Relaxed structures: RbTaSCl4

Biaxial strain was applied to RbTaSCl4 in the (010) plane. Positive strain is tensile. Indices refer to the conventional cell of the ordered crystal (C2). The atoms and the rest of the lattice relaxed, so that the only stress is the imposed one.

RbTaSCl4 (C2), relaxed in PBEsol:
{"group": "C2", "cell": {"a": 11.611, "b": 5.105, "c": 7.027, "beta": 111.86}, "sites": [["Cl", "4c", 0.1399, 0.5022, 0.3349], ["Cl", "4c", 0.1618, 0.5061, 0.8183], ["Rb", "2a", 0, 0.9908, 0], ["S", "2b", 0, 0.9939, 0.5], ["Ta", "2b", 0, 0.4205, 0.5]]}

RbTaSCl4 (C2), relaxed in r2SCAN:
{"group": "C2", "cell": {"a": 11.58, "b": 5.472, "c": 7.043, "beta": 114.2}, "sites": [["Cl", "4c", 0.1347, 0.4986, 0.3314], ["Cl", "4c", 0.1701, 0.5083, 0.8197], ["Rb", "2a", 0, 0.9824, 0], ["S", "2b", 0, 0.0153, 0.5], ["Ta", "2b", 0, 0.4103, 0.5]]}

RbTaSCl4 (C2), -2% biaxial strain in the (010) plane, relaxed in PBEsol:
{"group": "C2", "cell": {"a": 11.379, "b": 5.19, "c": 6.886, "beta": 111.85}, "sites": [["Cl", "4c", 0.1417, 0.5018, 0.3311], ["Cl", "4c", 0.1651, 0.5072, 0.8226], ["Rb", "2a", 0, 0.9878, 0], ["S", "2b", 0, 0.9984, 0.5], ["Ta", "2b", 0, 0.4178, 0.5]]}

RbTaSCl4 (C2), -2% biaxial strain in the (010) plane, relaxed in r2SCAN:
{"group": "C2", "cell": {"a": 11.344, "b": 5.584, "c": 6.902, "beta": 114.21}, "sites": [["Cl", "4c", 0.1369, 0.4971, 0.3282], ["Cl", "4c", 0.1729, 0.5103, 0.8245], ["Rb", "2a", 0, 0.9773, 0], ["S", "2b", 0, 0.0213, 0.5], ["Ta", "2b", 0, 0.4086, 0.5]]}

RbTaSCl4 (C2), -1% biaxial strain in the (010) plane, relaxed in PBEsol:
{"group": "C2", "cell": {"a": 11.495, "b": 5.148, "c": 6.957, "beta": 111.85}, "sites": [["Cl", "4c", 0.141, 0.5021, 0.3335], ["Cl", "4c", 0.1632, 0.5065, 0.8207], ["Rb", "2a", 0, 0.9895, 0], ["S", "2b", 0, 0.9962, 0.5], ["Ta", "2b", 0, 0.419, 0.5]]}

RbTaSCl4 (C2), -1% biaxial strain in the (010) plane, relaxed in r2SCAN:
{"group": "C2", "cell": {"a": 11.46, "b": 5.528, "c": 6.973, "beta": 114.21}, "sites": [["Cl", "4c", 0.1361, 0.4981, 0.3304], ["Cl", "4c", 0.1713, 0.5092, 0.8224], ["Rb", "2a", 0, 0.9795, 0], ["S", "2b", 0, 0.0183, 0.5], ["Ta", "2b", 0, 0.4095, 0.5]]}

RbTaSCl4 (C2), +1% biaxial strain in the (010) plane, relaxed in PBEsol:
{"group": "C2", "cell": {"a": 11.727, "b": 5.066, "c": 7.097, "beta": 111.85}, "sites": [["Cl", "4c", 0.1389, 0.5023, 0.3364], ["Cl", "4c", 0.1603, 0.5059, 0.816], ["Rb", "2a", 0, 0.9915, 0], ["S", "2b", 0, 0.992, 0.5], ["Ta", "2b", 0, 0.422, 0.5]]}

RbTaSCl4 (C2), +1% biaxial strain in the (010) plane, relaxed in r2SCAN:
{"group": "C2", "cell": {"a": 11.691, "b": 5.421, "c": 7.114, "beta": 114.21}, "sites": [["Cl", "4c", 0.1336, 0.4991, 0.3327], ["Cl", "4c", 0.1689, 0.5077, 0.8173], ["Rb", "2a", 0, 0.9846, 0], ["S", "2b", 0, 0.0125, 0.5], ["Ta", "2b", 0, 0.4113, 0.5]]}

RbTaSCl4 (C2), +2% biaxial strain in the (010) plane, relaxed in PBEsol:
{"group": "C2", "cell": {"a": 11.843, "b": 5.037, "c": 7.167, "beta": 111.85}, "sites": [["Cl", "4c", 0.1377, 0.5024, 0.3375], ["Cl", "4c", 0.159, 0.5056, 0.8134], ["Rb", "2a", 0, 0.9922, 0], ["S", "2b", 0, 0.9905, 0.5], ["Ta", "2b", 0, 0.4231, 0.5]]}

RbTaSCl4 (C2), +2% biaxial strain in the (010) plane, relaxed in r2SCAN:
{"group": "C2", "cell": {"a": 11.807, "b": 5.371, "c": 7.184, "beta": 114.21}, "sites": [["Cl", "4c", 0.1324, 0.4995, 0.3338], ["Cl", "4c", 0.1677, 0.5072, 0.8147], ["Rb", "2a", 0, 0.9862, 0], ["S", "2b", 0, 0.0099, 0.5], ["Ta", "2b", 0, 0.4123, 0.5]]}

RbTaSCl4 (C2), +2% biaxial strain in the (010) plane, other dimensions held, relaxed in PBEsol:
{"group": "C2", "cell": {"a": 11.843, "b": 5.105, "c": 7.167, "beta": 111.85}, "sites": [["Cl", "4c", 0.1363, 0.5024, 0.3358], ["Cl", "4c", 0.1596, 0.5057, 0.8116], ["Rb", "2a", 0, 0.9912, 0], ["S", "2b", 0, 0.994, 0.5], ["Ta", "2b", 0, 0.4205, 0.5]]}

RbTaSCl4 (C2), +2% biaxial strain in the (010) plane, other dimensions held, relaxed in r2SCAN:
{"group": "C2", "cell": {"a": 11.807, "b": 5.472, "c": 7.184, "beta": 114.21}, "sites": [["Cl", "4c", 0.1305, 0.4989, 0.3311], ["Cl", "4c", 0.1686, 0.5073, 0.8123], ["Rb", "2a", 0, 0.9839, 0], ["S", "2b", 0, 0.0154, 0.5], ["Ta", "2b", 0, 0.4103, 0.5]]}
